Relaxed structures from a DFT study of CF4 adsorbed on bare C54-TiSi2(001)

They can include metastable forms and reference structures, such as a clean host or a free molecule. Learned potentials proposed many of the starting structures, and made any amorphous part.

A slab (1 C, 4 F, 64 Si and 32 Ti atoms), relaxed in r2SCAN+rVV10 with the first 48 atoms held:
101
Lattice="12.5473 0 0 -1.763 12.492 0 0 0 23" pbc="T T F"
Si 4.962 0.254 5
Ti 2.242 0.781 5
Si 12.07 1.307 5
Si 9.447 1.816 5
Ti 6.727 2.342 5
Si 4.008 2.869 5
Si 1.384 3.377 5
Ti 11.212 3.904 5
Si 8.493 4.43 5
Si 5.869 4.939 5
Ti 3.15 5.465 5
Si 0.43 5.992 5
Si 10.354 6.5 5
Ti 7.635 7.027 5
Si 4.915 7.553 5
Si 2.292 8.062 5
Ti -0.428 8.588 5
Si 9.4 9.115 5
Si 6.776 9.623 5
Ti 4.057 10.15 5
Si 1.337 10.676 5
Si -1.286 11.184 5
Ti 8.542 11.711 5
Si 5.822 12.238 5
Ti 0 0 7.127
Si 9.828 0.527 7.127
Si 7.204 1.035 7.127
Ti 4.485 1.562 7.127
Si 1.765 2.088 7.127
Si 11.689 2.596 7.127
Ti 8.97 3.123 7.127
Si 6.25 3.65 7.127
Si 3.627 4.158 7.127
Ti 0.907 4.684 7.127
Si 10.735 5.211 7.127
Si 8.112 5.719 7.127
Ti 5.392 6.246 7.127
Si 2.673 6.773 7.127
Si 0.049 7.281 7.127
Ti 9.877 7.808 7.127
Si 7.157 8.334 7.127
Si 4.534 8.842 7.127
Ti 1.815 9.369 7.127
Si -0.905 9.896 7.127
Si 9.019 10.404 7.127
Ti 6.299 10.931 7.127
Si 3.58 11.457 7.127
Si 0.956 11.965 7.127
Ti 6.273 -0.001 9.247
Ti 2.697 3.123 9.247
Ti -0.881 6.245 9.243
Ti 8.09 9.368 9.247
Si 3.539 0.579 9.291
Si 0.908 1.071 9.262
Ti 10.759 1.562 9.345
Si 8.067 2.051 9.26
Si 5.429 2.543 9.291
Si -0.04 3.702 9.291
Si 9.876 4.201 9.271
Si 4.486 5.176 9.261
Si 1.852 5.666 9.289
Si 8.936 6.819 9.307
Si 6.303 7.317 9.258
Ti 3.603 7.808 9.349
Si 0.907 8.302 9.261
Si 10.822 8.79 9.292
Si 5.355 9.948 9.291
Si 2.722 10.441 9.262
Ti 0.026 10.931 9.349
Si 9.876 11.423 9.264
Si 7.245 11.912 9.29
Ti 7.18 4.685 9.35
Si 11.289 0.046 11.395
Ti 8.602 0.729 11.391
Ti 0.364 2.389 11.393
Si 7.697 3.147 11.386
Si 10.22 3.067 11.389
Ti 5.021 3.855 11.387
Ti 9.352 5.514 11.435
Si 6.643 6.211 11.381
Si 4.13 6.283 11.395
Ti 1.457 6.984 11.386
Ti 5.759 8.636 11.391
Si 3.076 9.334 11.393
Si 0.562 9.411 11.395
Ti 10.416 10.102 11.391
Ti 2.18 11.761 11.39
Si -0.508 12.453 11.394
Si 5.857 1.175 11.471
Si 3.105 1.944 11.47
Si 2.273 4.302 11.47
Si -0.439 5.067 11.456
Si 11.263 7.435 11.456
Si 8.499 8.198 11.472
Si 7.668 10.557 11.464
Si 4.928 11.31 11.469
F 9.103 5.492 13.847
F 10.884 4.811 14.89
C 9.887 5.664 14.944
F 10.331 6.898 14.96
F 9.142 5.43 16.004

A slab (1 C, 4 F, 64 Si and 32 Ti atoms), relaxed in r2SCAN+rVV10 with the first 48 atoms held:
101
Lattice="12.5473 0 0 -1.763 12.492 0 0 0 23" pbc="T T F"
Si 4.962 0.254 5
Ti 2.242 0.781 5
Si 12.07 1.307 5
Si 9.447 1.816 5
Ti 6.727 2.342 5
Si 4.008 2.869 5
Si 1.384 3.377 5
Ti 11.212 3.904 5
Si 8.493 4.43 5
Si 5.869 4.939 5
Ti 3.15 5.465 5
Si 0.43 5.992 5
Si 10.354 6.5 5
Ti 7.635 7.027 5
Si 4.915 7.553 5
Si 2.292 8.062 5
Ti -0.428 8.588 5
Si 9.4 9.115 5
Si 6.776 9.623 5
Ti 4.057 10.15 5
Si 1.337 10.676 5
Si -1.286 11.184 5
Ti 8.542 11.711 5
Si 5.822 12.238 5
Ti 0 0 7.127
Si 9.828 0.527 7.127
Si 7.204 1.035 7.127
Ti 4.485 1.562 7.127
Si 1.765 2.088 7.127
Si 11.689 2.596 7.127
Ti 8.97 3.123 7.127
Si 6.25 3.65 7.127
Si 3.627 4.158 7.127
Ti 0.907 4.684 7.127
Si 10.735 5.211 7.127
Si 8.112 5.719 7.127
Ti 5.392 6.246 7.127
Si 2.673 6.773 7.127
Si 0.049 7.281 7.127
Ti 9.877 7.808 7.127
Si 7.157 8.334 7.127
Si 4.534 8.842 7.127
Ti 1.815 9.369 7.127
Si -0.905 9.896 7.127
Si 9.019 10.404 7.127
Ti 6.299 10.931 7.127
Si 3.58 11.457 7.127
Si 0.956 11.965 7.127
Ti 6.272 0.001 9.247
Ti 2.695 3.123 9.243
Ti -0.883 6.246 9.247
Ti 8.089 9.37 9.247
Si 3.54 0.579 9.291
Si 0.908 1.067 9.261
Ti 10.759 1.561 9.349
Si 8.059 2.052 9.258
Si 5.426 2.55 9.307
Si -0.038 3.703 9.29
Si 9.876 4.192 9.261
Si 4.486 5.168 9.271
Si 1.855 5.667 9.291
Si 8.933 6.826 9.291
Si 6.294 7.318 9.26
Ti 3.603 7.807 9.344
Si 0.907 8.298 9.262
Si 10.823 8.79 9.291
Si 5.354 9.949 9.29
Si 2.723 10.438 9.264
Ti 0.026 10.93 9.349
Si 9.877 11.421 9.262
Si 7.243 11.913 9.291
Ti 7.182 4.684 9.35
Si 11.286 0.035 11.393
Ti 8.603 0.733 11.391
Ti 0.358 2.385 11.387
Si 10.232 3.086 11.395
Si 7.72 3.158 11.381
Ti 5.011 3.855 11.434
Ti 9.34 5.514 11.387
Si 6.665 6.222 11.386
Si 4.142 6.302 11.389
Ti 1.451 6.98 11.393
Ti 5.76 8.64 11.391
Si 3.073 9.324 11.395
Si 0.56 9.408 11.394
Ti 10.419 10.1 11.39
Ti 2.183 11.759 11.391
Si -0.511 12.45 11.395
Si 5.864 1.171 11.472
Si 3.1 1.933 11.455
Si 2.256 4.301 11.458
Si -0.459 5.067 11.47
Si 11.256 7.425 11.47
Si 8.505 8.194 11.471
Si 7.671 10.551 11.469
Si 4.931 11.304 11.464
F 5.267 3.867 13.846
C 4.473 3.766 14.945
F 3.535 4.683 14.877
F 3.947 2.564 14.979
F 5.232 3.965 16.002

A slab (1 C, 4 F, 64 Si and 32 Ti atoms), relaxed in r2SCAN+rVV10 with the first 48 atoms held:
101
Lattice="12.5473 0 0 -1.763 12.492 0 0 0 23" pbc="T T F"
Si 4.962 0.254 5
Ti 2.242 0.781 5
Si 12.07 1.307 5
Si 9.447 1.816 5
Ti 6.727 2.342 5
Si 4.008 2.869 5
Si 1.384 3.377 5
Ti 11.212 3.904 5
Si 8.493 4.43 5
Si 5.869 4.939 5
Ti 3.15 5.465 5
Si 0.43 5.992 5
Si 10.354 6.5 5
Ti 7.635 7.027 5
Si 4.915 7.553 5
Si 2.292 8.062 5
Ti -0.428 8.588 5
Si 9.4 9.115 5
Si 6.776 9.623 5
Ti 4.057 10.15 5
Si 1.337 10.676 5
Si -1.286 11.184 5
Ti 8.542 11.711 5
Si 5.822 12.238 5
Ti 0 0 7.127
Si 9.828 0.527 7.127
Si 7.204 1.035 7.127
Ti 4.485 1.562 7.127
Si 1.765 2.088 7.127
Si 11.689 2.596 7.127
Ti 8.97 3.123 7.127
Si 6.25 3.65 7.127
Si 3.627 4.158 7.127
Ti 0.907 4.684 7.127
Si 10.735 5.211 7.127
Si 8.112 5.719 7.127
Ti 5.392 6.246 7.127
Si 2.673 6.773 7.127
Si 0.049 7.281 7.127
Ti 9.877 7.808 7.127
Si 7.157 8.334 7.127
Si 4.534 8.842 7.127
Ti 1.815 9.369 7.127
Si -0.905 9.896 7.127
Si 9.019 10.404 7.127
Ti 6.299 10.931 7.127
Si 3.58 11.457 7.127
Si 0.956 11.965 7.127
Ti 6.272 0.001 9.246
Ti 2.696 3.124 9.245
Ti 11.664 6.246 9.247
Ti 8.089 9.37 9.247
Si 3.54 0.579 9.292
Si 0.908 1.067 9.261
Ti 10.759 1.562 9.349
Si 8.06 2.052 9.259
Si 5.426 2.55 9.306
Si -0.038 3.703 9.29
Si 9.876 4.192 9.262
Ti 7.182 4.685 9.348
Si 4.486 5.169 9.271
Si 1.855 5.667 9.292
Si 8.933 6.826 9.291
Si 6.294 7.319 9.258
Ti 3.603 7.807 9.345
Si 0.907 8.298 9.262
Si 10.823 8.79 9.291
Si 5.354 9.949 9.29
Si 2.722 10.438 9.264
Ti 0.026 10.93 9.348
Si 9.877 11.421 9.262
Si 7.244 11.912 9.29
Si 11.286 0.035 11.393
Ti 8.604 0.732 11.389
Ti 0.357 2.384 11.387
Si 10.227 3.085 11.397
Si 7.713 3.158 11.382
Ti 5.015 3.856 11.432
Ti 9.341 5.516 11.386
Si 6.665 6.223 11.381
Si 4.143 6.303 11.389
Ti 1.451 6.981 11.394
Ti 5.759 8.64 11.391
Si 3.074 9.324 11.395
Si 0.559 9.409 11.394
Ti 10.419 10.1 11.391
Ti 2.184 11.759 11.392
Si -0.51 12.449 11.393
Si 5.864 1.172 11.469
Si 3.098 1.93 11.457
Si 2.251 4.305 11.458
Si -0.457 5.065 11.468
Si 11.257 7.424 11.47
Si 8.503 8.195 11.474
Si 7.672 10.551 11.469
Si 4.929 11.307 11.466
F 5.058 3.876 13.887
F 6.862 4.721 14.755
F 6.513 2.592 14.863
C 5.954 3.78 14.9
F 5.302 3.944 16.03

A slab (1 C, 4 F, 64 Si and 32 Ti atoms), relaxed in r2SCAN+rVV10 with the first 48 atoms held:
101
Lattice="12.5473 0 0 -1.763 12.492 0 0 0 23" pbc="T T F"
Si 4.962 0.254 5
Ti 2.242 0.781 5
Si 12.07 1.307 5
Si 9.447 1.816 5
Ti 6.727 2.342 5
Si 4.008 2.869 5
Si 1.384 3.377 5
Ti 11.212 3.904 5
Si 8.493 4.43 5
Si 5.869 4.939 5
Ti 3.15 5.465 5
Si 0.43 5.992 5
Si 10.354 6.5 5
Ti 7.635 7.027 5
Si 4.915 7.553 5
Si 2.292 8.062 5
Ti -0.428 8.588 5
Si 9.4 9.115 5
Si 6.776 9.623 5
Ti 4.057 10.15 5
Si 1.337 10.676 5
Si -1.286 11.184 5
Ti 8.542 11.711 5
Si 5.822 12.238 5
Ti 0 0 7.127
Si 9.828 0.527 7.127
Si 7.204 1.035 7.127
Ti 4.485 1.562 7.127
Si 1.765 2.088 7.127
Si 11.689 2.596 7.127
Ti 8.97 3.123 7.127
Si 6.25 3.65 7.127
Si 3.627 4.158 7.127
Ti 0.907 4.684 7.127
Si 10.735 5.211 7.127
Si 8.112 5.719 7.127
Ti 5.392 6.246 7.127
Si 2.673 6.773 7.127
Si 0.049 7.281 7.127
Ti 9.877 7.808 7.127
Si 7.157 8.334 7.127
Si 4.534 8.842 7.127
Ti 1.815 9.369 7.127
Si -0.905 9.896 7.127
Si 9.019 10.404 7.127
Ti 6.299 10.931 7.127
Si 3.58 11.457 7.127
Si 0.956 11.965 7.127
Ti 6.274 -0.001 9.247
Ti 2.696 3.124 9.244
Ti -0.882 6.244 9.247
Ti 8.09 9.369 9.247
Si 3.54 0.579 9.291
Si 0.908 1.067 9.262
Ti 10.759 1.561 9.348
Si 8.061 2.053 9.258
Si 5.427 2.547 9.306
Si -0.037 3.7 9.29
Si 9.877 4.193 9.262
Ti 7.182 4.684 9.35
Si 4.486 5.168 9.271
Si 1.855 5.666 9.292
Si 8.933 6.824 9.29
Si 6.294 7.319 9.261
Ti 3.603 7.807 9.346
Si 0.907 8.299 9.263
Si 10.824 8.787 9.291
Si 5.355 9.947 9.291
Si 2.723 10.439 9.263
Ti 0.026 10.93 9.347
Si 9.879 11.42 9.261
Si 7.245 11.91 9.291
Si 11.287 0.035 11.393
Ti 8.606 0.732 11.389
Ti 0.357 2.383 11.389
Si 10.235 3.088 11.396
Si 7.724 3.16 11.379
Ti 5.011 3.851 11.431
Ti 9.342 5.515 11.387
Si 6.667 6.223 11.388
Si 4.147 6.301 11.389
Ti 1.452 6.98 11.394
Ti 5.759 8.64 11.394
Si 3.072 9.325 11.395
Si 0.56 9.409 11.394
Ti 10.418 10.098 11.39
Ti 2.183 11.759 11.391
Si -0.511 12.447 11.395
Si 5.866 1.174 11.469
Si 3.094 1.929 11.453
Si 2.248 4.303 11.459
Si -0.456 5.066 11.47
Si 11.26 7.425 11.47
Si 8.501 8.193 11.472
Si 7.672 10.549 11.471
Si 4.929 11.308 11.469
F 5.164 3.973 13.873
F 4.437 2.197 14.895
F 6.551 2.642 14.883
C 5.339 3.149 14.937
F 5.195 3.871 16.028

A slab (1 C, 4 F, 64 Si and 32 Ti atoms), relaxed in rev-vdW-DF2 with the first 48 atoms held:
101
Lattice="12.6175 0 0 -1.7729 12.5619 0 0 0 23.1288" pbc="T T F"
Si 4.99 0.255 5.028
Ti 2.255 0.785 5.028
Si 12.138 1.314 5.028
Si 9.5 1.826 5.028
Ti 6.765 2.355 5.028
Si 4.03 2.885 5.028
Si 1.392 3.396 5.028
Ti 11.275 3.926 5.028
Si 8.541 4.455 5.028
Si 5.902 4.967 5.028
Ti 3.168 5.496 5.028
Si 0.432 6.026 5.028
Si 10.412 6.536 5.028
Ti 7.678 7.066 5.028
Si 4.942 7.595 5.028
Si 2.305 8.107 5.028
Ti -0.43 8.636 5.028
Si 9.453 9.166 5.028
Si 6.814 9.677 5.028
Ti 4.08 10.207 5.028
Si 1.344 10.736 5.028
Si -1.293 11.247 5.028
Ti 8.59 11.777 5.028
Si 5.855 12.306 5.028
Ti 0 0 7.167
Si 9.883 0.53 7.167
Si 7.244 1.041 7.167
Ti 4.51 1.571 7.167
Si 1.775 2.1 7.167
Si 11.755 2.611 7.167
Ti 9.02 3.141 7.167
Si 6.285 3.67 7.167
Si 3.647 4.181 7.167
Ti 0.912 4.71 7.167
Si 10.795 5.24 7.167
Si 8.157 5.751 7.167
Ti 5.422 6.281 7.167
Si 2.688 6.811 7.167
Si 0.049 7.322 7.167
Ti 9.932 7.852 7.167
Si 7.197 8.381 7.167
Si 4.559 8.892 7.167
Ti 1.825 9.421 7.167
Si -0.91 9.951 7.167
Si 9.069 10.462 7.167
Ti 6.334 10.992 7.167
Si 3.6 11.521 7.167
Si 0.961 12.032 7.167
Ti 6.308 -0.001 9.3
Si 3.566 0.579 9.34
Si 0.909 1.07 9.315
Si 8.116 2.069 9.312
Si 5.453 2.56 9.34
Ti 2.712 3.141 9.3
Si -0.033 3.719 9.341
Si 9.927 4.216 9.323
Si 4.515 5.212 9.314
Si 1.856 5.701 9.338
Ti -0.886 6.28 9.296
Si 6.334 7.352 9.311
Si 0.916 8.354 9.313
Si 10.875 8.843 9.341
Ti 8.135 9.421 9.299
Si 5.392 10 9.34
Si 2.733 10.492 9.314
Si 9.935 11.493 9.316
Si 7.279 11.982 9.34
Ti 10.819 1.57 9.389
Ti 7.221 4.712 9.395
Si 8.992 6.855 9.354
Ti 3.623 7.851 9.393
Ti 0.026 10.992 9.393
Ti 8.642 0.741 11.445
Ti 0.376 2.396 11.447
Ti 5.043 3.884 11.441
Si 6.688 6.228 11.448
Ti 1.454 7.028 11.44
Ti 5.799 8.678 11.444
Ti 10.466 10.167 11.445
Ti 2.2 11.819 11.444
Si 11.344 0.066 11.461
Si 5.87 1.194 11.532
Si 3.143 1.945 11.532
Si 10.288 3.066 11.456
Si 7.736 3.184 11.452
Si 2.273 4.336 11.532
Si -0.431 5.083 11.519
Ti 9.41 5.538 11.48
Si 4.146 6.338 11.46
Si 11.304 7.488 11.516
Si 8.563 8.234 11.533
Si 3.1 9.366 11.459
Si 0.556 9.481 11.461
Si 7.697 10.623 11.528
Si 4.972 11.364 11.531
Si -0.503 12.503 11.46
F 9.148 5.51 13.987
F 10.956 4.841 15.03
C 9.943 5.695 15.084
F 10.386 6.944 15.089
F 9.203 5.464 16.163

A slab (1 C, 4 F, 64 Si and 32 Ti atoms), relaxed in vdW-DF2 with the first 48 atoms held:
101
Lattice="12.8861 0 0 -1.8106 12.8293 0 0 0 23.621" pbc="T T F"
Si 5.096 0.261 5.135
Ti 2.303 0.802 5.135
Si 12.396 1.342 5.135
Si 9.702 1.865 5.135
Ti 6.909 2.405 5.135
Si 4.116 2.946 5.135
Si 1.421 3.468 5.135
Ti 11.515 4.009 5.135
Si 8.722 4.55 5.135
Si 6.028 5.072 5.135
Ti 3.235 5.613 5.135
Si 0.442 6.154 5.135
Si 10.634 6.676 5.135
Ti 7.841 7.217 5.135
Si 5.048 7.757 5.135
Si 2.354 8.28 5.135
Ti -0.44 8.82 5.135
Si 9.654 9.361 5.135
Si 6.959 9.883 5.135
Ti 4.166 10.424 5.135
Si 1.373 10.964 5.135
Si -1.321 11.486 5.135
Ti 8.773 12.027 5.135
Si 5.979 12.568 5.135
Ti 0 0 7.319
Si 10.093 0.541 7.319
Si 7.399 1.063 7.319
Ti 4.606 1.604 7.319
Si 1.813 2.144 7.319
Si 12.005 2.666 7.319
Ti 9.212 3.207 7.319
Si 6.419 3.749 7.319
Si 3.725 4.27 7.319
Ti 0.931 4.811 7.319
Si 11.025 5.352 7.319
Si 8.331 5.873 7.319
Ti 5.538 6.415 7.319
Si 2.745 6.956 7.319
Si 0.05 7.478 7.319
Ti 10.144 8.019 7.319
Si 7.35 8.559 7.319
Si 4.656 9.081 7.319
Ti 1.864 9.622 7.319
Si -0.929 10.163 7.319
Si 9.262 10.685 7.319
Ti 6.469 11.226 7.319
Si 3.677 11.766 7.319
Si 0.982 12.288 7.319
Si 0.859 1.116 9.436
Si 1.004 8.51 9.435
Si 3.777 0.511 9.489
Si 8.393 2.099 9.459
Si 5.43 2.705 9.495
Si -0.062 3.839 9.477
Si 10.133 4.225 9.544
Ti 7.371 4.815 9.51
Si 4.611 5.404 9.539
Si 1.926 5.787 9.48
Si 9.336 6.921 9.504
Si 6.346 7.532 9.451
Si 10.971 9.116 9.488
Si 5.448 10.24 9.509
Si 2.801 10.648 9.533
Ti 0.022 11.228 9.532
Si 10.132 11.803 9.533
Si 7.493 12.215 9.512
Ti 6.449 0.033 9.58
Ti 11.083 1.585 9.578
Ti 2.766 3.174 9.582
Ti -0.901 6.445 9.573
Ti 3.669 8.032 9.586
Ti 8.296 9.584 9.584
Si 7.67 6.902 11.349
Si 2.084 0.457 11.446
Si 7.106 2.77 11.39
Si -0.202 9.191 11.444
Ti 8.805 0.746 11.611
Ti 0.389 2.483 11.574
Ti 4.867 3.986 11.637
Ti 1.463 7.146 11.574
Ti 5.932 8.883 11.611
Ti 10.411 10.351 11.637
Ti 2.527 12.094 11.635
Si 10.268 2.992 11.69
Si 2.16 4.664 11.722
Si -0.313 4.97 11.712
Ti 9.857 5.608 11.67
Si 4.529 6.599 11.716
Si 2.564 9.507 11.747
Si 5.23 11.368 11.749
Si 12.248 0.102 11.753
Si 7.706 11.093 11.754
Si 6.34 0.679 12.518
Si 2.882 2.546 12.529
Si 11.846 7.099 12.483
Si 8.395 8.962 12.542
F 9.023 5.386 14.166
F 10.737 4.473 15.239
C 9.583 5.135 15.405
F 9.801 6.307 16.019
F 8.717 4.392 16.112

A slab (1 C, 4 F, 64 Si and 32 Ti atoms), relaxed in optB88-vdW with the first 48 atoms held:
101
Lattice="12.6778 0 0 -1.7814 12.6219 0 0 0 23.2392" pbc="T T F"
Si 5.014 0.257 5.052
Ti 2.265 0.789 5.052
Si 12.195 1.321 5.052
Si 9.545 1.835 5.052
Ti 6.797 2.366 5.052
Si 4.05 2.899 5.052
Si 1.398 3.412 5.052
Ti 11.329 3.945 5.052
Si 8.581 4.476 5.052
Si 5.93 4.99 5.052
Ti 3.183 5.522 5.052
Si 0.434 6.054 5.052
Si 10.462 6.568 5.052
Ti 7.714 7.1 5.052
Si 4.966 7.632 5.052
Si 2.316 8.146 5.052
Ti -0.433 8.677 5.052
Si 9.498 9.21 5.052
Si 6.847 9.723 5.052
Ti 4.099 10.256 5.052
Si 1.351 10.787 5.052
Si -1.299 11.3 5.052
Ti 8.631 11.833 5.052
Si 5.883 12.365 5.052
Ti 0 0 7.201
Si 9.93 0.532 7.201
Si 7.279 1.046 7.201
Ti 4.532 1.578 7.201
Si 1.783 2.11 7.201
Si 11.811 2.623 7.201
Ti 9.063 3.156 7.201
Si 6.315 3.688 7.201
Si 3.665 4.201 7.201
Ti 0.916 4.733 7.201
Si 10.847 5.265 7.201
Si 8.196 5.779 7.201
Ti 5.448 6.311 7.201
Si 2.701 6.843 7.201
Si 0.049 7.357 7.201
Ti 9.98 7.889 7.201
Si 7.231 8.421 7.201
Si 4.581 8.934 7.201
Ti 1.834 9.466 7.201
Si -0.914 9.999 7.201
Si 9.113 10.512 7.201
Ti 6.364 11.045 7.201
Si 3.617 11.576 7.201
Si 0.966 12.089 7.201
Ti 6.338 -0.001 9.334
Ti 2.725 3.156 9.334
Ti -0.89 6.31 9.329
Ti 8.174 9.466 9.334
Si 3.583 0.59 9.381
Si 0.909 1.076 9.355
Ti 10.87 1.578 9.441
Si 8.159 2.079 9.354
Si 5.478 2.565 9.381
Si -0.035 3.746 9.38
Si 9.97 4.24 9.364
Ti 7.255 4.734 9.444
Si 4.54 5.235 9.355
Si 1.866 5.72 9.377
Si 9.035 6.896 9.397
Si 6.361 7.387 9.352
Ti 3.641 7.889 9.445
Si 0.925 8.394 9.354
Si 10.928 8.876 9.382
Si 5.417 10.056 9.378
Si 2.742 10.545 9.355
Ti 0.026 11.044 9.443
Si 9.987 11.546 9.357
Si 7.315 12.03 9.378
Si 11.415 0.038 11.514
Ti 8.7 0.738 11.474
Ti 0.36 2.413 11.476
Si 10.318 3.105 11.506
Si 7.772 3.172 11.506
Ti 5.077 3.894 11.473
Ti 9.448 5.573 11.514
Si 4.182 6.343 11.514
Si 6.717 6.283 11.5
Ti 1.481 7.058 11.469
Ti 5.811 8.725 11.474
Si 3.101 9.438 11.512
Si 0.564 9.499 11.514
Ti 10.527 10.206 11.477
Ti 2.2 11.885 11.475
Si -0.508 12.592 11.512
Si 5.919 1.162 11.604
Si 3.139 1.991 11.603
Si 2.283 4.334 11.595
Si -0.431 5.134 11.582
Si 11.378 7.491 11.584
Si 8.585 8.311 11.604
Si 7.734 10.657 11.589
Si 4.993 11.438 11.593
F 9.175 5.54 14.011
F 10.971 4.809 15.037
C 9.979 5.688 15.11
F 10.454 6.926 15.133
F 9.237 5.457 16.188

The free adsorbate (1 C and 4 F atoms), relaxed in optB88-vdW:
5
pbc="F F F"
C 0 0 0
F 0.032 0.929 0.96
F -0.323 -1.181 0.534
F -0.911 0.338 -0.917
F 1.202 -0.086 -0.577

A slab (64 Si and 32 Ti atoms), relaxed in vdW-DF2 with the first 48 atoms held:
96
Lattice="12.8861 0 0 -1.8106 12.8293 0 0 0 23.621" pbc="T T F"
Si 5.096 0.261 5.135
Ti 2.303 0.802 5.135
Si 12.396 1.342 5.135
Si 9.702 1.865 5.135
Ti 6.909 2.405 5.135
Si 4.116 2.946 5.135
Si 1.421 3.468 5.135
Ti 11.515 4.009 5.135
Si 8.722 4.55 5.135
Si 6.028 5.072 5.135
Ti 3.235 5.613 5.135
Si 0.442 6.154 5.135
Si 10.634 6.676 5.135
Ti 7.841 7.217 5.135
Si 5.048 7.757 5.135
Si 2.354 8.28 5.135
Ti -0.44 8.82 5.135
Si 9.654 9.361 5.135
Si 6.959 9.883 5.135
Ti 4.166 10.424 5.135
Si 1.373 10.964 5.135
Si -1.321 11.486 5.135
Ti 8.773 12.027 5.135
Si 5.979 12.568 5.135
Ti 0 0 7.319
Si 10.093 0.541 7.319
Si 7.399 1.063 7.319
Ti 4.606 1.604 7.319
Si 1.813 2.144 7.319
Si 12.005 2.666 7.319
Ti 9.212 3.207 7.319
Si 6.419 3.749 7.319
Si 3.725 4.27 7.319
Ti 0.931 4.811 7.319
Si 11.025 5.352 7.319
Si 8.331 5.873 7.319
Ti 5.538 6.415 7.319
Si 2.745 6.956 7.319
Si 0.05 7.478 7.319
Ti 10.144 8.019 7.319
Si 7.35 8.559 7.319
Si 4.656 9.081 7.319
Ti 1.864 9.622 7.319
Si -0.929 10.163 7.319
Si 9.262 10.685 7.319
Ti 6.469 11.226 7.319
Si 3.677 11.766 7.319
Si 0.982 12.288 7.319
Si 0.853 1.117 9.438
Si 1.011 8.507 9.439
Si 3.777 0.509 9.489
Si 8.391 2.096 9.457
Si 5.431 2.7 9.493
Si -0.064 3.837 9.482
Si 10.135 4.224 9.538
Ti 7.374 4.811 9.511
Si 4.613 5.399 9.538
Si 1.929 5.786 9.482
Si 9.317 6.922 9.494
Si 6.36 7.526 9.456
Si 10.972 9.113 9.489
Si 5.451 10.24 9.507
Si 2.801 10.646 9.534
Ti 0.025 11.227 9.529
Si 10.136 11.804 9.533
Si 7.489 12.213 9.509
Ti 6.449 0.033 9.582
Ti 11.074 1.593 9.588
Ti 2.768 3.175 9.579
Ti -0.906 6.447 9.577
Ti 3.677 8.028 9.588
Ti 8.299 9.59 9.581
Si 2.077 0.447 11.439
Si 7.105 2.757 11.392
Si 7.64 6.862 11.394
Si -0.209 9.178 11.44
Ti 8.813 0.743 11.609
Ti 0.392 2.478 11.579
Ti 4.872 3.982 11.636
Ti 9.874 5.64 11.636
Ti 1.472 7.144 11.58
Ti 5.935 8.881 11.607
Ti 10.413 10.357 11.635
Ti 2.526 12.092 11.636
Si 12.182 0.115 11.743
Si 10.202 3.03 11.714
Si 2.166 4.659 11.72
Si -0.305 4.963 11.717
Si 4.555 6.593 11.715
Si 2.587 9.502 11.744
Si 5.231 11.365 11.746
Si 7.706 11.087 11.75
Si 6.343 0.673 12.522
Si 2.887 2.536 12.514
Si 11.861 7.088 12.51
Si 8.406 8.949 12.52
